Relaxed structures from a DFT study of these cases:
- an O vacancy near the interface of amorphous Al2O3 on amorphous InGa3Zn2O8
- an O vacancy with added H near the interface of amorphous Al2O3 on amorphous InGa3Zn2O8

They can include metastable forms and reference structures, such as a clean host or a free molecule. Learned potentials proposed many of the starting structures, and made any amorphous part.

A periodic cell (Al52Ga30HIn10O157Zn20, charge -1), relaxed in r2SCAN:
270
Lattice="11 0 0 0 11 0 0 0 25.3497" pbc="T T T"
Ga 8.356 3.908 0.228
O 7.856 9.379 0.228
O 0.276 9.908 0.273
In 2.502 3.904 0.428
Zn 7.551 0.334 0.707
Zn 3.595 0.681 0.667
O 5.61 7.196 0.751
Ga 9.575 9.093 0.925
Ga 5.531 5.238 0.961
Ga 3.413 7.34 1
O 5.772 3.196 1.203
O 3.672 5.471 1.153
O 8.934 5.464 1.17
O 1.495 7.729 1.197
In 10.967 6.189 1.252
O 8.972 2.824 1.609
O 2.977 2.29 1.67
Zn 10.916 2.863 1.689
O 3.28 10.105 1.712
O 0.347 0.981 1.757
Zn 1.427 9.722 1.894
O 8.974 10.558 2.128
O 6.262 0.351 2.176
O 0.775 4.458 2.32
O 9.852 7.8 2.327
Ga 6.032 2.097 2.613
O 5.992 5.503 2.801
Zn 8.29 6.402 2.78
O 3.907 7.818 2.771
O 7.247 7.994 3.111
Ga 10.273 0.376 3.164
Zn 8.695 3.678 3.276
Ga 5.603 7.287 3.312
Ga 3.831 9.848 3.436
Ga 2.815 2.003 3.45
In 7.274 10.012 3.468
O 0.372 9.832 3.597
O 4.639 2.529 3.858
O 7.28 2.455 3.924
Zn 4.764 4.565 3.907
O 0.931 6.706 3.868
Ga 10.705 8.073 3.954
O 2.851 0.333 4.118
Ga 1.256 4.795 4.075
O 10.005 1.866 4.277
O 8.707 5.236 4.313
Zn 2.78 7.124 4.319
O 5.401 9.745 4.376
O 1.749 2.935 4.575
O 3.092 5.201 4.659
O 8.675 10.679 4.901
O 2.931 8.904 5.027
O 5.131 7.207 5.143
Zn 1.595 10.348 5.136
Ga 8.298 1.517 5.198
Ga 5.468 2.428 5.565
O 5.886 4.239 5.62
O 10.024 7.994 5.627
O 0.509 4.683 5.818
Zn 10.687 2.894 5.886
Ga 4.601 8.838 5.965
O 6.63 1.099 6.056
In 7.791 4.968 6.219
Zn 4.781 5.848 6.397
O 8.737 2.847 6.496
In 2.426 3.838 6.536
Zn 10.746 6.324 6.571
O 4.032 2.413 6.734
In 9.127 9.57 6.682
O 0.542 10.277 6.689
O 4.518 10.434 6.973
O 7.087 9.15 7.17
O 0.951 2.445 7.448
Ga 6.298 10.792 7.373
O 9.188 5.739 7.467
O 1.335 7.04 7.457
O 6.301 6.009 7.627
O 3.621 5.085 7.723
Zn 1.479 0.56 7.797
O 4.204 8.035 7.774
Ga 0.853 8.727 7.776
O 8.872 0.233 8.053
Ga 4.445 1.909 8.454
In 8.053 2.184 8.494
O 10.113 8.842 8.483
O 6.135 1.166 8.656
Zn 2.89 6.69 8.703
Ga 3.853 9.783 8.667
In 6.181 7.817 8.758
O 3.151 0.727 8.897
Ga 5.463 4.826 8.929
O 2.021 9.533 8.894
O 7.144 3.992 9.027
Ga 0.394 2.724 9.241
Zn 8.822 5.072 9.214
O 9.666 3.2 9.516
O 4.508 3.308 9.632
O 5.509 9.706 9.569
O 0.267 0.841 9.678
O 1.649 3.95 9.819
Ga 9.609 10.888 9.768
O 4.846 6.285 9.948
Ga 9.494 7.886 9.923
O 7.769 7.315 9.979
Zn 1.927 0.054 10.399
O 10.056 6.197 10.351
O 8.233 0.97 10.52
Zn 6.293 0.236 10.565
O 2.101 6.935 10.593
Ga 3.127 3.334 10.839
O 9.777 9.438 10.997
In 0.768 5.404 11.157
O 3.03 9.812 11.315
O 2.421 1.768 11.498
Zn 7.949 6.17 11.646
In 9.135 2.524 11.688
Ga 4.487 6.283 11.77
O 5.3 1.142 11.91
Ga 2.249 8.287 11.879
O 10.964 3.552 11.982
O 3.581 4.623 12.087
O 8.167 4.358 12.156
O 6.164 6.639 12.408
Zn 3.754 0.2 12.498
O 10.369 1.034 12.79
Ga 1.118 1.567 12.831
Ga 9.846 9.037 12.846
O 3.575 7.465 12.928
O 8.678 7.581 12.968
O 0.684 8.336 12.974
O 0.686 5.649 13.276
O 2.058 0.112 13.511
Ga 6.871 7.944 13.499
O 6.861 9.722 13.538
Ga 6.179 1.594 13.566
O 8.167 2.123 13.638
Al 0.062 4.079 13.693
O 6.008 3.46 13.819
Zn 4.204 4.061 13.828
Al 7.787 4 13.861
O 1.299 2.882 14.08
Al 0.743 7.076 14.254
O 9.765 9.999 14.409
Ga 9.483 0.952 14.557
O 9.564 4.143 14.619
O 7.458 5.548 14.837
Al 3.798 7.516 14.769
O 4.225 5.705 15.008
Al 6.65 10.699 14.964
O 5.788 7.594 15.063
O 3.408 9.319 15.054
Al 2.063 10.514 15.141
O 2.141 6.846 15.243
O 10.406 7.272 15.347
O 3.255 3.489 15.584
Al 5.866 5.838 15.707
Al 8.829 6.453 15.664
H 5.477 1.698 15.78
O 8.101 0.328 15.854
O 10.562 1.941 15.876
Al 1.48 2.554 15.861
Al 2.556 5.188 15.879
Al 10.008 8.993 15.93
O 8.326 8.198 16.018
O 0.738 9.682 16.03
O 2.329 0.995 16.065
O 0.861 4.33 16.142
O 5.827 9.86 16.306
Al 4.711 2.898 16.447
Al 9.858 3.6 16.39
O 5.768 4.289 16.686
Al 6.665 8.282 16.676
Al 4.165 9.435 16.668
O 8.111 2.893 16.887
O 9.033 5.214 16.95
O 4.159 7.727 17.024
O 6.763 6.479 17.198
Al 7.956 1.212 17.394
Al 7.385 4.447 17.383
O 2.703 5.378 17.625
O 3.007 10.24 17.635
O 1.562 2.558 17.816
Al 1.237 9.645 17.757
O 4.214 2.167 17.927
Al 2.716 1.061 17.978
O 10.275 9.133 18.088
O 10.328 3.486 18.221
Al 1.239 4.388 18.21
Al 2.994 7.044 18.155
O 1.504 7.987 18.235
O 6.529 0.671 18.318
O 9.383 0.826 18.44
O 6.941 8.668 18.403
Al 10.952 1.831 18.544
O 0.972 0.221 18.58
O 0.182 5.769 18.573
Al 7.336 6.954 18.896
Al 10.838 7.47 18.943
Al 9.531 5.096 18.959
O 7.607 4.791 19.1
O 9.069 6.92 19.102
Al 5.162 1.599 19.311
Al 9.52 10.266 19.32
Al 6.456 10.153 19.378
O 4.845 9.38 19.71
O 3.422 0.877 19.773
O 3.567 6.849 19.799
O 1.937 4.281 20.026
O 6.08 6.505 20.075
O 6.041 2.967 20.165
O 8.033 10.085 20.236
O 0.521 1.905 20.261
Al 1.075 0.164 20.463
Al 6.261 4.756 20.5
O 2.138 9.7 20.578
O 5.846 0.523 20.663
O 9.865 4.732 20.683
O 0.263 7.507 20.673
Al 5.013 7.851 20.674
Al 3.802 10.396 20.731
Al 3.013 5.505 20.777
O 10.509 10.354 20.758
Al 1.379 3.066 21.206
O 4.449 4.649 21.382
Al 6.666 1.891 21.492
Al 0.127 5.842 21.522
Al 1.797 8.141 21.534
O 6.336 8.572 21.703
O 1.892 6.262 21.916
O 3.674 8.26 21.9
Al 7.691 9.583 21.903
O 8.343 2.371 21.997
O 7.271 4.915 22.035
O 2.762 2.484 22.238
Al 8.96 4.247 22.155
O 1.112 0.392 22.264
O 0.496 3.994 22.392
O 3.997 10.939 22.504
Al 10.714 10.184 22.574
Al 4.204 3.437 22.655
O 9.188 9.068 22.721
O 9.874 6.054 22.774
O 7.204 0.095 22.895
O 5.703 2.504 22.858
Al 2.568 0.861 23.036
O 0.89 8.826 23.039
Al 6.644 5.789 23.45
Al 8.521 1.356 23.469
O 5.07 6.415 23.455
Al 4.284 7.94 23.497
Al 5.465 10.814 23.534
Al 9.32 7.488 23.553
O 10.036 0.491 23.873
O 9.32 3.808 23.954
Al 0.086 3.991 24.069
O 7.654 7.12 24.063
O 5.435 9.165 24.193
O 4.085 3.511 24.422
O 2.944 8.023 24.643
O 2.15 0.587 24.692
Al 5.749 2.623 24.764
O 6.682 4.593 24.83
Al 1.116 8.396 24.784
O 5.172 0.89 24.902
O 7.585 1.937 24.872
O 0.966 5.187 25.003
O 10.329 7.712 25
O 0.548 2.616 25.087
Al 6.642 8.204 25.081
Al 0.439 0.766 25.225

A periodic cell (Al52Ga30HIn10O157Zn20, charge +3), relaxed in r2SCAN:
270
Lattice="11 0 0 0 11 0 0 0 25.3497" pbc="T T T"
Ga 8.375 3.911 0.229
O 7.871 9.398 0.225
O 0.289 9.913 0.285
In 2.523 3.906 0.443
Zn 7.537 0.349 0.732
Zn 3.633 0.677 0.688
O 5.599 7.187 0.678
Ga 9.588 9.11 0.932
Ga 5.546 5.229 0.977
Ga 3.46 7.339 0.996
O 5.798 3.204 1.217
O 3.691 5.468 1.169
O 8.959 5.466 1.17
O 1.533 7.73 1.201
In 10.998 6.198 1.264
O 8.995 2.828 1.612
O 3.003 2.285 1.673
Zn 10.928 2.88 1.668
O 3.312 10.092 1.72
O 0.381 1.004 1.758
Zn 1.459 9.699 1.89
O 6.253 0.359 2.219
O 8.967 10.566 2.157
O 0.81 4.448 2.311
O 9.854 7.811 2.327
Ga 6.021 2.113 2.639
O 5.997 5.5 2.818
Zn 8.299 6.427 2.751
O 3.942 7.806 2.783
Ga 10.293 0.401 3.127
O 7.238 8.001 3.098
Zn 8.677 3.725 3.242
Ga 2.799 1.995 3.444
Ga 5.619 7.268 3.367
Ga 3.87 9.846 3.436
In 7.271 10.007 3.486
O 0.36 9.835 3.568
O 7.28 2.508 3.924
O 4.613 2.552 3.875
Zn 4.737 4.587 3.916
O 0.874 6.677 3.862
Ga 10.688 8.083 3.963
O 2.901 0.333 4.136
Ga 1.223 4.769 4.078
Zn 2.73 7.1 4.242
O 9.99 1.821 4.299
O 8.698 5.267 4.314
O 5.402 9.73 4.446
O 1.731 2.903 4.6
O 3.055 5.195 4.686
O 2.9 8.859 5.001
Zn 1.584 10.325 5.045
O 8.574 10.682 5.006
Ga 8.258 1.538 5.171
O 5.17 7.166 5.187
Ga 5.346 2.438 5.6
O 5.813 4.225 5.687
O 10.127 8.085 5.694
O 0.457 4.638 5.822
Zn 10.679 2.835 5.871
Ga 4.53 8.771 5.954
O 6.566 1.162 6.073
In 7.759 4.948 6.176
O 8.707 2.838 6.508
In 2.385 3.872 6.531
Zn 4.748 5.853 6.464
Zn 10.694 6.289 6.55
O 0.675 10.351 6.694
O 3.898 2.302 6.78
In 9.103 9.617 6.752
O 4.399 10.379 6.999
Ga 6.183 10.785 7.237
O 7.079 9.207 7.269
O 1.328 6.97 7.385
Zn 1.833 0.661 7.462
O 0.926 2.395 7.494
O 9.126 5.744 7.467
Ga 0.85 8.686 7.591
O 6.302 5.948 7.7
O 4.21 7.938 7.75
O 3.597 5.028 7.777
O 9.035 0.292 8.19
O 10.162 8.793 8.431
Ga 4.392 1.816 8.496
In 8.001 2.153 8.45
O 6.089 1.058 8.658
Zn 2.792 6.638 8.701
Ga 3.821 9.643 8.686
In 6.166 7.785 8.759
O 2.02 9.291 8.853
O 3.067 0.651 8.982
Ga 5.443 4.773 8.956
O 7.116 3.915 9.156
Zn 8.774 5.012 9.175
Ga 0.353 2.62 9.256
O 9.629 3.147 9.569
O 4.508 3.228 9.642
O 5.374 9.56 9.684
O 1.554 3.898 9.879
Ga 9.501 7.91 9.861
Ga 9.566 10.964 9.938
O 4.779 6.184 10.006
O 7.736 7.555 10.062
O 0.208 0.955 10.233
Zn 1.631 10.683 10.155
O 9.876 6.186 10.416
Zn 6.254 0.097 10.474
O 1.911 6.795 10.606
O 8.113 0.93 10.653
Ga 3.109 3.419 10.779
O 9.896 9.45 11.018
In 0.56 5.302 11.177
O 2.806 9.682 11.257
In 8.945 2.588 11.676
Zn 7.917 6.351 11.657
O 2.606 1.965 11.801
Ga 4.473 6.186 11.822
Ga 2.091 8.143 11.849
O 5.256 0.724 11.995
O 10.926 3.413 12.104
Zn 3.456 0.169 12.237
O 3.696 4.49 12.189
O 8.203 4.51 12.177
O 6.108 6.828 12.383
Ga 0.862 1.619 12.578
O 3.482 7.406 12.86
Ga 9.861 9.115 12.876
O 10.051 1.161 13.007
O 8.469 7.902 12.999
O 0.593 8.309 13.093
O 1.651 0.02 13.271
O 0.46 5.636 13.305
Ga 6.682 8.24 13.398
Ga 6.162 1.091 13.509
O 7.475 2.373 13.549
Zn 3.419 3.109 13.568
O 6.774 10.179 13.804
Al 0.139 4.023 13.874
Al 7.991 4.078 13.851
O 1.392 2.753 14.01
Al 0.565 7.022 14.346
O 9.681 9.98 14.549
O 4.845 1.869 14.62
O 9.552 3.769 14.622
Al 3.717 7.488 14.632
O 7.501 5.575 14.707
Ga 9.708 0.895 14.796
Al 1.923 10.372 14.843
O 4.18 5.761 15.038
O 5.729 7.668 14.961
O 3.367 9.306 14.959
H 3.323 1.159 15.222
O 2.059 6.88 15.22
Al 5.869 5.815 15.477
O 10.214 7.315 15.465
Al 7.356 10.055 15.462
O 2.452 0.955 15.641
O 3.171 3.513 15.614
Al 1.52 2.58 15.835
O 0.779 4.339 15.815
Al 2.57 5.228 15.812
Al 8.564 6.619 15.864
O 8.23 0.485 15.953
O 10.748 1.882 16.044
O 0.757 9.739 16.01
Al 4.746 2.861 16.138
O 8.116 8.502 16.061
Al 10.059 9.014 16.095
O 5.919 4.16 16.348
Al 9.928 3.621 16.429
O 5.865 9.861 16.402
Al 4.16 9.556 16.545
O 9.052 5.207 16.88
Al 6.242 8.15 16.92
O 8.22 2.898 17.031
O 6.851 6.427 16.995
O 4.328 7.864 17.121
Al 7.404 4.44 17.339
O 3.045 10.399 17.51
Al 8.063 1.252 17.567
O 4.473 1.975 17.615
O 2.694 5.418 17.564
O 1.739 2.565 17.715
Al 1.345 9.733 17.723
O 10.308 9.178 18.026
Al 2.874 1.123 18.094
Al 3.057 7.08 18.143
O 10.524 3.539 18.194
O 1.591 8.068 18.174
O 6.665 0.581 18.362
Al 1.35 4.421 18.354
O 9.519 0.863 18.492
Al 0.071 1.841 18.511
O 0.265 5.813 18.513
O 6.883 8.501 18.528
O 1.077 0.269 18.576
Al 9.614 5.138 18.925
Al 10.935 7.503 18.921
O 7.621 4.9 19.037
Al 7.411 6.864 19.044
O 9.153 6.953 19.009
Al 5.341 1.568 19.216
Al 9.607 10.295 19.345
Al 6.479 10.014 19.546
O 4.768 9.409 19.633
O 3.592 1.027 19.721
O 3.594 6.828 19.772
O 6.153 2.936 20.111
O 2.008 4.291 20.054
O 6.069 6.465 20.128
O 0.633 1.945 20.218
O 8.134 10.128 20.218
Al 1.105 0.199 20.511
Al 6.237 4.719 20.571
O 9.906 4.782 20.638
O 0.345 7.551 20.635
Al 4.999 7.88 20.625
O 2.237 9.816 20.591
O 5.857 0.487 20.656
Al 3.918 10.524 20.729
Al 3.069 5.533 20.834
O 10.589 10.339 20.766
Al 1.415 3.083 21.257
O 4.48 4.593 21.367
O 6.397 8.746 21.421
Al 6.722 1.842 21.516
Al 0.163 5.89 21.538
Al 1.856 8.213 21.547
O 1.922 6.292 21.926
O 3.714 8.26 21.884
Al 7.77 9.649 21.902
O 8.4 2.384 21.976
O 7.316 4.904 22.03
Al 9.017 4.26 22.142
O 1.115 0.46 22.288
O 2.78 2.496 22.266
O 0.48 4.024 22.381
O 4.031 10.99 22.509
Al 10.748 10.216 22.617
Al 4.238 3.416 22.68
O 9.88 6.082 22.743
O 9.228 9.089 22.727
O 5.738 2.493 22.846
O 7.239 0.156 22.855
O 0.938 8.865 23.039
Al 2.589 0.871 23.073
O 5.115 6.417 23.323
Al 8.584 1.426 23.491
Al 6.68 5.779 23.453
Al 4.304 7.92 23.491
Al 5.501 10.841 23.538
Al 9.343 7.502 23.564
O 10.064 0.506 23.887
O 9.347 3.799 23.947
O 7.668 7.142 24.03
Al 0.114 3.993 24.08
O 5.508 9.153 24.086
O 4.122 3.504 24.436
O 2.977 8.021 24.637
O 2.183 0.561 24.717
Al 5.783 2.628 24.784
O 6.702 4.598 24.833
Al 1.147 8.4 24.792
O 5.221 0.883 24.925
O 7.61 1.956 24.883
O 0.988 5.195 25.002
O 10.361 7.718 24.997
O 0.593 2.614 25.074
Al 6.668 8.217 25.07
Al 0.474 0.768 25.243

A periodic cell (Al52Ga30HIn10O157Zn20, charge +3), relaxed in r2SCAN:
270
Lattice="11 0 0 0 11 0 0 0 25.3497" pbc="T T T"
Ga 8.375 3.92 0.232
O 7.884 9.416 0.211
O 0.292 9.922 0.287
In 2.524 3.908 0.456
O 5.588 7.192 0.638
Zn 7.567 0.366 0.731
Zn 3.63 0.675 0.68
Ga 9.593 9.118 0.928
Ga 5.548 5.24 0.968
Ga 3.465 7.345 0.987
O 5.803 3.216 1.208
O 3.692 5.473 1.171
O 8.969 5.474 1.158
O 1.54 7.741 1.199
In 0.006 6.206 1.263
O 8.996 2.834 1.611
O 3.001 2.278 1.671
Zn 10.929 2.876 1.69
O 3.299 10.1 1.718
O 0.383 0.999 1.776
Zn 1.447 9.706 1.908
O 8.977 10.577 2.146
O 6.258 0.368 2.196
O 0.817 4.452 2.306
O 9.857 7.819 2.316
Ga 6.021 2.117 2.625
Zn 8.299 6.432 2.736
O 6.006 5.516 2.801
O 3.953 7.808 2.768
O 7.24 8.014 3.048
Ga 10.29 0.397 3.151
Zn 8.675 3.731 3.241
Ga 2.795 1.988 3.445
Ga 5.629 7.282 3.366
Ga 3.861 9.854 3.433
In 7.273 10.016 3.466
O 0.357 9.833 3.595
O 0.868 6.684 3.845
O 7.277 2.515 3.913
O 4.611 2.557 3.852
Zn 4.734 4.595 3.885
Ga 10.671 8.08 3.965
O 2.877 0.327 4.145
Ga 1.226 4.78 4.074
Zn 2.725 7.105 4.195
O 9.991 1.844 4.3
O 8.704 5.278 4.301
O 5.407 9.713 4.411
O 1.731 2.919 4.587
O 3.061 5.212 4.67
O 2.908 8.848 4.98
O 8.604 10.687 4.963
Zn 1.59 10.296 5.089
Ga 8.262 1.542 5.164
O 5.207 7.161 5.186
Ga 5.378 2.453 5.564
O 5.824 4.246 5.646
O 10.06 8.044 5.673
O 0.464 4.665 5.82
Zn 10.649 2.881 5.871
Ga 4.539 8.756 5.933
O 6.566 1.139 6.012
In 7.751 4.973 6.159
Zn 4.728 5.838 6.441
O 8.682 2.86 6.501
In 2.387 3.85 6.513
Zn 10.688 6.305 6.564
O 3.94 2.342 6.744
In 9.106 9.605 6.718
O 0.636 10.287 6.723
O 4.418 10.362 6.956
O 7.076 9.185 7.227
Ga 6.197 10.779 7.197
Zn 1.689 0.643 7.533
O 0.902 2.42 7.474
O 9.104 5.761 7.468
O 1.265 6.985 7.497
O 6.265 5.93 7.705
O 4.169 7.928 7.725
O 3.581 5.018 7.761
Ga 0.833 8.701 7.755
O 8.954 0.292 8.108
Ga 4.391 1.831 8.453
In 7.989 2.174 8.454
O 10.103 8.857 8.507
O 6.085 1.069 8.599
Ga 3.804 9.651 8.631
Zn 2.796 6.61 8.728
In 6.146 7.779 8.712
O 3.075 0.652 8.894
Ga 5.391 4.76 8.963
O 2.019 9.34 8.969
Ga 0.326 2.646 9.242
O 7.077 3.92 9.181
Zn 8.721 5.043 9.175
O 9.61 3.192 9.567
O 5.363 9.54 9.625
O 4.457 3.208 9.65
Ga 9.567 10.917 9.831
O 1.529 3.913 9.884
Ga 9.436 7.907 9.91
O 0.17 0.912 10.036
O 4.692 6.158 10.011
O 7.678 7.478 10.056
Zn 1.782 10.877 10.267
Zn 6.281 0.071 10.367
O 9.843 6.186 10.455
O 8.14 0.94 10.593
O 1.9 6.812 10.631
Ga 3.05 3.332 10.798
O 9.767 9.457 11.041
In 0.552 5.316 11.188
O 2.798 9.759 11.402
O 2.438 1.781 11.591
In 8.979 2.581 11.65
Zn 7.863 6.285 11.657
O 5.28 0.695 11.845
Ga 4.396 6.158 11.824
Ga 2.06 8.194 11.84
O 10.924 3.425 12.132
O 3.643 4.422 12.207
O 8.157 4.459 12.215
Zn 3.497 0.217 12.435
O 6.052 6.766 12.392
Ga 0.896 1.602 12.679
O 3.427 7.394 12.869
Ga 9.797 9.108 12.882
O 10.076 1.165 13.024
O 8.433 7.846 13.034
O 0.52 8.309 13.046
Ga 6.208 0.99 13.346
O 0.498 5.639 13.335
Ga 6.644 8.19 13.379
O 1.716 0.102 13.489
O 7.438 2.307 13.591
Zn 3.498 3.225 13.717
O 6.771 10.143 13.759
Al 0.134 4.027 13.886
Al 7.944 4.012 13.884
O 1.448 2.791 14.033
O 4.581 1.6 14.189
Al 0.527 7.067 14.323
O 9.536 3.768 14.625
Al 3.673 7.528 14.625
O 9.633 9.985 14.566
Ga 9.703 0.904 14.813
O 7.403 5.45 14.822
O 4.113 5.796 15.048
O 5.731 7.672 14.966
O 3.393 9.319 15.029
H 4.263 1.373 15.08
Al 2.026 10.536 15.083
O 2.001 6.943 15.259
Al 7.394 10.068 15.41
O 10.188 7.316 15.463
Al 5.802 5.894 15.562
O 3.156 3.574 15.653
Al 2.423 5.274 15.742
O 0.761 4.368 15.819
O 8.197 0.522 15.937
Al 1.536 2.55 15.866
Al 8.554 6.608 15.893
O 2.443 1.006 16.015
O 0.765 9.718 16.048
O 10.719 1.915 16.064
O 8.132 8.544 16.081
Al 10.078 9.019 16.108
Al 9.882 3.62 16.435
O 5.902 9.875 16.391
Al 4.213 9.497 16.596
O 5.711 4.453 16.736
O 9.067 5.209 16.906
O 8.121 2.936 16.994
O 6.974 6.525 17.037
Al 6.37 8.223 16.961
Al 4.155 3.775 17.088
O 4.43 7.806 17.172
Al 7.386 4.495 17.387
Al 7.972 1.283 17.548
O 2.901 5.234 17.558
O 3.084 10.267 17.6
O 4.361 2.244 17.829
O 1.7 2.655 17.768
Al 1.358 9.674 17.763
Al 2.827 1.079 17.949
O 10.349 9.149 18.064
O 10.449 3.521 18.215
Al 3.142 7.053 18.173
O 1.636 7.978 18.151
O 6.566 0.625 18.358
Al 1.297 4.339 18.432
O 1.063 0.272 18.525
O 9.456 0.85 18.453
Al 0.019 1.821 18.492
O 0.314 5.78 18.482
O 6.964 8.57 18.577
Al 9.621 5.127 18.935
Al 10.973 7.471 18.925
O 9.204 6.944 19.022
O 7.66 4.918 19.08
Al 7.458 6.902 19.061
Al 5.262 1.603 19.287
Al 9.587 10.295 19.341
Al 6.474 10.084 19.556
O 3.523 0.937 19.68
O 4.805 9.381 19.667
O 3.616 6.782 19.802
O 6.152 2.961 20.14
O 2.013 4.287 20.096
O 6.098 6.482 20.118
O 0.607 1.947 20.195
O 8.122 10.193 20.248
Al 1.125 0.202 20.46
O 2.196 9.759 20.543
Al 6.268 4.738 20.59
O 9.945 4.784 20.646
O 0.375 7.51 20.637
O 5.843 0.518 20.678
Al 5.048 7.877 20.678
O 10.596 10.353 20.742
Al 3.868 10.466 20.713
Al 3.075 5.526 20.892
Al 1.404 3.045 21.274
O 4.497 4.596 21.381
Al 6.737 1.855 21.528
O 6.426 8.729 21.491
Al 0.183 5.874 21.568
Al 1.854 8.203 21.559
O 3.714 8.283 21.882
Al 7.782 9.671 21.924
O 8.414 2.402 21.973
O 7.34 4.926 22.041
O 1.934 6.291 21.977
O 1.144 0.469 22.24
Al 9.035 4.268 22.15
O 2.797 2.493 22.262
O 0.489 4.007 22.398
O 4.023 10.97 22.489
Al 10.765 10.237 22.594
Al 4.248 3.416 22.689
O 9.251 9.102 22.719
O 9.887 6.08 22.756
O 7.248 0.181 22.86
O 5.75 2.504 22.856
O 0.947 8.883 23.035
Al 2.6 0.866 23.064
O 5.133 6.452 23.266
Al 8.605 1.457 23.495
Al 6.691 5.804 23.455
Al 4.312 7.944 23.494
Al 5.5 10.856 23.522
Al 9.354 7.514 23.562
O 10.088 0.527 23.869
O 9.354 3.783 23.952
O 7.68 7.162 24.035
Al 0.119 3.986 24.098
O 5.505 9.178 24.098
O 4.124 3.522 24.439
O 2.977 8.026 24.628
O 2.178 0.558 24.702
Al 5.784 2.634 24.784
O 6.706 4.618 24.827
Al 1.151 8.416 24.792
O 5.202 0.898 24.905
O 7.613 1.967 24.884
O 0.993 5.197 25.003
O 10.373 7.727 24.991
O 0.6 2.614 25.094
Al 6.674 8.239 25.067
Al 0.481 0.771 25.254
